Relaxed point defects in OsMg2H6 (Fm-3m)

Each is one defect in a periodic cell, named by the atoms that it adds and removes. Nearby atoms may have rearranged, and its site needn't be the most stable one. Unless it was free, the lattice is the bulk crystal's, which may come from another functional.

Sc in place of one Mg atom (H78Mg25Os13Sc, charge -1), loosely relaxed in r2SCAN:
117
Lattice="9.9656 -3.3219 0 0 -9.9656 -3.3219 -3.3219 0 -9.9656" pbc="T T T"
H 6.662 -9.949 -11.654
Mg 4.978 -11.665 -11.604
H 3.285 -9.962 -11.6
H 0.002 -9.948 -11.644
Mg 1.663 -8.322 -11.621
Mg 4.981 -8.305 -11.625
H -0.05 -6.646 -11.577
Sc -1.763 -8.405 -11.543
H -1.752 -9.884 -10.068
H 6.697 -11.715 -10.049
H 3.338 -11.61 -9.969
H 4.949 -9.948 -9.969
Os 6.632 -9.922 -9.957
H 0.032 -8.279 -9.971
H 3.284 -8.328 -9.955
H -1.636 -6.641 -9.956
H 1.625 -6.622 -10.005
Os 3.315 -6.64 -9.974
H -0.026 -5.001 -9.958
H 3.346 -4.955 -9.984
H 6.595 -5.016 -9.968
H -1.689 -3.278 -9.987
Os -0.001 -3.313 -9.966
H 4.933 -3.331 -9.999
H 0.01 -1.622 -9.964
Os 0.049 -9.979 -9.938
H 1.712 -9.999 -9.902
H 6.645 -8.253 -9.939
H 5 -6.654 -9.943
H 1.686 -3.351 -9.943
Mg 5.003 -11.647 -8.329
H -0.055 -9.98 -8.258
H 3.343 -9.99 -8.324
H 6.618 -9.995 -8.274
Mg -1.693 -8.342 -8.304
Mg 1.658 -8.312 -8.308
Mg 4.98 -8.301 -8.304
H 0.006 -6.656 -8.338
H 3.299 -6.622 -8.286
H 6.645 -6.642 -8.324
Mg -1.669 -4.978 -8.3
Mg 1.662 -4.979 -8.309
Mg 4.999 -4.956 -8.301
H -0.015 -3.295 -8.279
H 3.348 -3.337 -8.331
Mg 1.655 -1.655 -8.299
Mg -1.692 -1.648 -8.28
H 6.707 -3.229 -8.233
H 6.638 -11.601 -6.656
H 1.639 -9.952 -6.678
H 8.274 -9.948 -6.673
H 3.345 -8.274 -6.67
Os -0.002 -6.635 -6.651
H 4.947 -6.61 -6.657
H 0.012 -4.948 -6.658
H 1.637 -3.311 -6.666
Os 3.327 -9.962 -6.642
H 5.013 -9.98 -6.608
H -0.023 -8.322 -6.644
H 6.611 -8.321 -6.631
H 1.684 -6.658 -6.635
Os 6.635 -6.639 -6.636
H 3.292 -5.019 -6.638
H 6.653 -4.925 -6.644
H -1.643 -3.349 -6.62
Os 3.316 -3.331 -6.642
H 5.038 -3.338 -6.622
H -0.007 -1.696 -6.609
H -0.007 -9.993 -5.057
Mg 4.97 -11.617 -4.98
Mg 8.296 -11.634 -4.99
H 6.668 -9.967 -5.01
Mg 1.652 -8.322 -4.995
Mg 4.965 -8.311 -4.969
Mg 8.303 -8.301 -4.981
H 3.3 -6.7 -4.994
H -0.013 -6.613 -4.959
Mg 1.652 -4.992 -4.982
Mg 4.993 -4.96 -5.004
Mg 8.287 -4.956 -5.006
H 0.018 -3.348 -5.021
H 3.314 -3.326 -4.954
H 6.638 -3.334 -5.041
Mg 1.663 -1.664 -4.984
H 3.317 -9.927 -4.942
H 6.625 -6.616 -4.948
H 4.942 -9.92 -3.36
H 0.004 -8.277 -3.36
H 8.278 -6.624 -3.358
H 4.935 -3.314 -3.357
H 6.615 -11.649 -3.316
H 1.678 -9.962 -3.289
Os 6.64 -9.962 -3.324
H 8.324 -10 -3.285
H 3.244 -8.37 -3.257
H 6.678 -8.274 -3.324
Os 3.297 -6.655 -3.306
H 4.983 -6.699 -3.288
H 1.598 -6.626 -3.305
H -0.024 -5.022 -3.333
H 3.338 -4.976 -3.335
H 6.613 -5.012 -3.309
Os -0.001 -3.329 -3.332
H 1.688 -3.342 -3.304
Os 6.624 -3.326 -3.32
H 8.31 -3.334 -3.297
H 3.314 -1.684 -3.304
H 0.014 -1.647 -3.341
H 6.662 -6.661 -1.696
Mg 1.648 -4.965 -1.659
Mg 4.974 -4.981 -1.664
Mg 8.298 -4.978 -1.671
H 3.333 -3.323 -1.69
Mg 1.653 -1.648 -1.665
H -0.026 -3.316 -1.645
H 6.604 -3.312 -1.638
Os 9.936 -3.333 -0.068

Sc in place of one Mg atom (H78Mg25Os13Sc, charge -3), loosely relaxed in r2SCAN:
117
Lattice="9.9656 -3.3219 0 0 -9.9656 -3.3219 -3.3219 0 -9.9656" pbc="T T T"
Mg 5.004 -11.632 -11.594
H 0.054 -10.009 -11.639
H 6.696 -9.977 -11.644
H 3.266 -9.935 -11.613
Mg 1.626 -8.292 -11.59
Mg 4.971 -8.314 -11.616
H -0.12 -6.707 -11.554
Sc -1.688 -8.297 -11.518
H -1.729 -9.865 -10.072
H 6.664 -11.676 -10.015
H 3.383 -11.608 -10.003
H 4.898 -9.9 -9.984
H -0.039 -8.262 -10.025
H -1.616 -6.756 -9.996
H 1.587 -6.594 -10.011
Os 3.315 -6.634 -9.964
H -0.054 -5.038 -9.961
H 3.373 -4.948 -10.006
Os -0.003 -3.323 -9.975
H 4.946 -3.251 -9.974
H -1.687 -3.234 -10.028
H 0.06 -1.639 -9.986
Os 0.066 -10.029 -9.937
H 1.73 -10.016 -9.884
Os 6.563 -9.893 -9.927
H 3.263 -8.321 -9.925
H 6.646 -8.229 -9.942
H 4.989 -6.673 -9.911
H 6.567 -5.008 -9.934
H 1.684 -3.428 -9.918
H 0.026 -6.684 -8.368
Mg 5.008 -11.626 -8.339
H -0.05 -9.958 -8.251
H 3.365 -10.032 -8.316
Mg -1.673 -8.302 -8.348
Mg 1.626 -8.305 -8.338
Mg 4.968 -8.304 -8.302
H 6.674 -6.658 -8.321
H 3.257 -6.597 -8.275
Mg -1.673 -5.007 -8.33
Mg 1.637 -5.01 -8.324
Mg 4.998 -4.95 -8.295
H 3.365 -3.362 -8.339
H -0.059 -3.292 -8.286
Mg 1.657 -1.658 -8.292
Mg -1.684 -1.625 -8.259
H 6.566 -9.927 -8.247
H 6.721 -3.207 -8.225
H 6.681 -11.595 -6.688
H 1.636 -9.914 -6.695
H 8.269 -9.934 -6.712
H 3.368 -8.288 -6.686
Os -0.007 -6.639 -6.652
H 4.943 -6.549 -6.685
H 0.024 -4.95 -6.688
H 6.679 -4.914 -6.663
H 1.638 -3.291 -6.701
Os 3.315 -3.33 -6.652
Os 3.319 -9.975 -6.63
H 5.01 -10.03 -6.574
H -0.04 -8.324 -6.62
H 6.575 -8.315 -6.616
H 1.682 -6.678 -6.616
Os 6.632 -6.635 -6.638
H 3.253 -5.015 -6.624
H -1.649 -3.393 -6.583
H 5.041 -3.368 -6.614
H -0.023 -1.733 -6.588
Mg 4.976 -11.62 -4.986
Mg 8.312 -11.621 -4.986
H 0.012 -9.995 -5.039
H 6.701 -9.991 -5.029
Mg 1.653 -8.302 -4.982
Mg 4.968 -8.297 -4.97
Mg 8.304 -8.309 -4.982
H 3.362 -6.667 -5.038
H -0.056 -6.605 -4.953
Mg 1.661 -5.01 -4.982
Mg 4.992 -4.967 -4.999
Mg 8.291 -4.955 -5.009
H 0.059 -3.372 -5.01
H 3.279 -3.288 -4.96
H 6.685 -3.349 -5.045
Mg 1.663 -1.665 -4.986
H 3.282 -9.915 -4.933
H 6.598 -6.597 -4.941
H 4.947 -9.877 -3.392
Os 3.322 -6.644 -3.364
H 8.271 -6.593 -3.389
H 3.356 -4.963 -3.364
H 4.948 -3.284 -3.399
H 6.552 -11.651 -3.303
H 8.332 -10.059 -3.28
H 1.693 -10.009 -3.279
Os 6.638 -9.966 -3.336
H 3.27 -8.356 -3.291
H 0.072 -8.257 -3.327
H 6.709 -8.277 -3.346
H 1.612 -6.642 -3.343
H -0.051 -5.028 -3.316
H 6.594 -5.007 -3.285
H 1.682 -3.381 -3.257
Os -0.004 -3.334 -3.322
Os 6.635 -3.317 -3.32
H 8.321 -3.347 -3.271
H 3.261 -1.697 -3.269
H 0.053 -1.649 -3.333
H 5.008 -6.681 -3.25
H 6.669 -6.68 -1.691
Mg 4.95 -5.019 -1.661
Mg 8.295 -4.976 -1.665
H 3.366 -3.359 -1.697
Mg 1.651 -1.651 -1.652
Mg 1.662 -5.019 -1.631
H -0.072 -3.305 -1.635
H 6.574 -3.284 -1.639
Os -0.013 -0.009 -0.047

Sc in place of one Mg atom (H78Mg25Os13Sc, charge -2, atomic moments summing to 0.6 μB), loosely relaxed in r2SCAN:
117
Lattice="9.9656 -3.3219 0 0 -9.9656 -3.3219 -3.3219 0 -9.9656" pbc="T T T"
Mg 4.989 -11.647 -11.599
H 0.02 -9.966 -11.642
H 3.284 -9.954 -11.606
H 6.674 -9.96 -11.647
Mg 1.648 -8.309 -11.611
Mg 4.977 -8.313 -11.618
H -0.075 -6.671 -11.577
Sc -1.733 -8.345 -11.541
H -1.741 -9.872 -10.073
H 6.689 -11.695 -10.034
H 3.348 -11.608 -9.977
H 4.919 -9.941 -9.974
H 0.006 -8.279 -9.994
H -1.641 -6.684 -9.973
H 1.607 -6.616 -10.009
Os 3.31 -6.635 -9.969
H -0.034 -5.016 -9.963
H 3.35 -4.951 -9.989
H 6.597 -5.016 -9.951
H -1.69 -3.277 -9.994
Os -0.003 -3.319 -9.97
H 4.939 -3.311 -9.986
H 0.019 -1.629 -9.971
Os 0.058 -10.003 -9.939
H 1.722 -10.004 -9.902
Os 6.598 -9.907 -9.936
H 3.28 -8.324 -9.946
H 6.631 -8.241 -9.929
H 4.994 -6.653 -9.93
H 1.685 -3.369 -9.941
H 0.006 -6.67 -8.351
Mg 5.005 -11.635 -8.334
H -0.048 -9.977 -8.255
H 3.347 -10.003 -8.32
H 6.601 -9.972 -8.254
Mg -1.687 -8.324 -8.323
Mg 1.643 -8.31 -8.322
Mg 4.974 -8.302 -8.302
H 3.284 -6.615 -8.28
H 6.651 -6.643 -8.321
Mg -1.673 -4.992 -8.312
Mg 1.651 -4.993 -8.316
Mg 4.999 -4.953 -8.298
H -0.027 -3.296 -8.282
H 3.348 -3.34 -8.335
Mg 1.655 -1.656 -8.296
Mg -1.688 -1.635 -8.27
H 6.717 -3.22 -8.229
H 6.65 -11.598 -6.661
H 1.636 -9.945 -6.679
H 8.271 -9.947 -6.683
H 3.342 -8.281 -6.673
Os -0.004 -6.638 -6.654
H 4.945 -6.595 -6.661
H 0.011 -4.95 -6.668
H 1.637 -3.312 -6.674
Os 3.322 -9.969 -6.636
H 5.011 -9.989 -6.597
H -0.025 -8.324 -6.637
H 6.607 -8.317 -6.626
H 1.683 -6.661 -6.633
Os 6.635 -6.635 -6.635
H 3.287 -5.017 -6.64
H 6.658 -4.918 -6.65
H -1.644 -3.356 -6.61
Os 3.316 -3.329 -6.648
H 5.04 -3.34 -6.623
H -0.017 -1.715 -6.606
Mg 4.974 -11.618 -4.983
Mg 8.306 -11.627 -4.985
H -0.001 -9.996 -5.049
H 6.681 -9.974 -5.019
Mg 1.652 -8.309 -4.988
Mg 4.967 -8.3 -4.971
Mg 8.305 -8.306 -4.98
H 3.319 -6.682 -5.02
H -0.021 -6.614 -4.955
Mg 1.658 -5.003 -4.984
Mg 4.992 -4.965 -5.001
Mg 8.29 -4.957 -5.007
H 0.026 -3.358 -5.016
H 3.305 -3.314 -4.957
H 6.653 -3.334 -5.043
Mg 1.663 -1.663 -4.987
H 3.307 -9.925 -4.938
H 6.621 -6.611 -4.943
H 4.944 -9.916 -3.371
H 8.274 -6.62 -3.362
H 3.349 -4.967 -3.353
H 4.942 -3.307 -3.368
H 6.601 -11.652 -3.315
H 1.686 -9.968 -3.281
Os 6.64 -9.966 -3.33
H 8.331 -10.013 -3.286
H 3.259 -8.361 -3.273
H 0.029 -8.267 -3.347
H 6.679 -8.277 -3.328
H 5.001 -6.689 -3.279
H 1.605 -6.642 -3.312
Os 3.314 -6.647 -3.335
H -0.026 -5.026 -3.326
H 6.613 -5.01 -3.307
H 1.686 -3.353 -3.293
Os -0.002 -3.332 -3.326
Os 6.629 -3.321 -3.319
H 8.316 -3.332 -3.292
H 3.302 -1.691 -3.293
H 0.022 -1.648 -3.336
H 6.659 -6.666 -1.694
Mg 1.65 -4.991 -1.65
Mg 4.963 -5 -1.666
Mg 8.297 -4.978 -1.667
H 3.336 -3.339 -1.694
Mg 1.652 -1.651 -1.658
H -0.038 -3.315 -1.64
H 6.599 -3.306 -1.638
Os 9.946 -3.335 -0.059

Sc in place of one Mg atom (H78Mg25Os13Sc, atomic moments summing to 0.7 μB), loosely relaxed in r2SCAN:
117
Lattice="9.9656 -3.3219 0 0 -9.9656 -3.3219 -3.3219 0 -9.9656" pbc="T T T"
H 6.671 -9.972 -11.672
H -0.025 -9.934 -11.658
Mg 4.953 -11.642 -11.627
H 3.307 -9.967 -11.603
Sc -1.668 -8.371 -11.631
Mg 1.689 -8.318 -11.634
Mg 4.983 -8.302 -11.636
H -0.023 -6.65 -11.59
H 6.684 -11.687 -10.026
H 3.329 -11.606 -9.968
H 4.969 -9.963 -9.978
Os 6.654 -9.962 -9.978
H -1.698 -9.931 -10.017
H 0.003 -8.272 -9.973
H 3.322 -8.336 -9.965
H 6.651 -8.283 -9.959
H -1.616 -6.659 -9.988
H 1.634 -6.647 -9.988
Os 3.322 -6.648 -9.973
H 5.01 -6.647 -9.96
H -0.005 -5.004 -9.973
H 3.326 -4.96 -9.978
H 6.625 -5.008 -9.993
H -1.691 -3.309 -9.982
Os -0.003 -3.316 -9.969
H 1.685 -3.327 -9.958
H 4.942 -3.334 -9.992
H -0.004 -1.624 -9.961
Os 0.023 -9.973 -9.944
H 1.7 -9.983 -9.942
Mg 4.991 -11.642 -8.314
H -0.012 -9.979 -8.264
H 3.341 -9.976 -8.336
H 6.643 -9.986 -8.292
Mg -1.665 -8.322 -8.282
Mg 1.668 -8.308 -8.31
Mg 4.985 -8.307 -8.308
H 0.004 -6.642 -8.339
H 3.317 -6.639 -8.286
H 6.645 -6.646 -8.338
Mg -1.657 -4.985 -8.303
Mg 1.663 -4.983 -8.312
Mg 4.98 -4.981 -8.308
H -0.002 -3.316 -8.281
H 3.33 -3.333 -8.336
H 6.673 -3.287 -8.28
Mg -1.663 -1.683 -8.307
Mg 1.658 -1.659 -8.31
H 6.64 -11.602 -6.651
H 1.64 -9.966 -6.671
Os 3.329 -9.965 -6.651
H 8.277 -9.957 -6.658
H -0.007 -8.329 -6.655
H 3.336 -8.278 -6.66
H 4.956 -6.635 -6.657
H 6.655 -4.95 -6.652
H 1.639 -3.319 -6.659
H 5.016 -9.973 -6.635
H 6.634 -8.331 -6.649
Os 0 -6.642 -6.65
H 1.687 -6.648 -6.643
Os 6.644 -6.644 -6.648
H 0.007 -4.954 -6.646
H 3.312 -5.016 -6.646
H -1.633 -3.332 -6.635
Os 3.323 -3.329 -6.646
H 5.022 -3.328 -6.641
H 0.013 -1.69 -6.629
Mg 4.974 -11.618 -4.981
Mg 8.294 -11.629 -4.992
H 0.003 -9.967 -5.034
H 3.314 -9.951 -4.953
H 6.653 -9.965 -5.012
Mg 1.664 -8.316 -5.02
Mg 4.976 -8.315 -4.982
Mg 8.306 -8.304 -4.987
H 3.315 -6.668 -5.006
H -0.004 -6.643 -4.961
H 6.638 -6.639 -4.961
Mg 1.656 -4.983 -4.993
Mg 4.99 -4.975 -4.998
Mg 8.301 -4.979 -4.986
H 0.01 -3.324 -5.016
H 3.322 -3.327 -4.96
H 6.647 -3.325 -5.026
Mg 1.668 -1.664 -4.982
H 6.634 -11.652 -3.326
H 4.946 -9.951 -3.339
Os 6.643 -9.964 -3.327
H 8.328 -9.973 -3.309
H 1.695 -9.937 -3.284
H 3.272 -8.368 -3.274
H -0.001 -8.268 -3.323
H 6.653 -8.276 -3.33
H 4.996 -6.661 -3.322
H 1.614 -6.642 -3.308
Os 3.31 -6.643 -3.32
H 8.28 -6.639 -3.342
H -0.005 -5.015 -3.335
H 3.334 -4.966 -3.339
H 6.632 -5.013 -3.321
Os 0.002 -3.326 -3.329
H 1.691 -3.327 -3.317
H 4.951 -3.323 -3.341
Os 6.638 -3.325 -3.327
H 8.326 -3.332 -3.312
H 3.325 -1.688 -3.322
H 0.006 -1.64 -3.325
H 6.652 -6.652 -1.696
Mg 1.661 -4.951 -1.668
Mg 4.987 -4.977 -1.664
Mg 8.3 -4.984 -1.672
H 3.328 -3.316 -1.691
Mg 1.664 -1.65 -1.67
H -0.01 -3.325 -1.641
H 6.63 -3.317 -1.641
Os 9.944 -3.324 -0.034
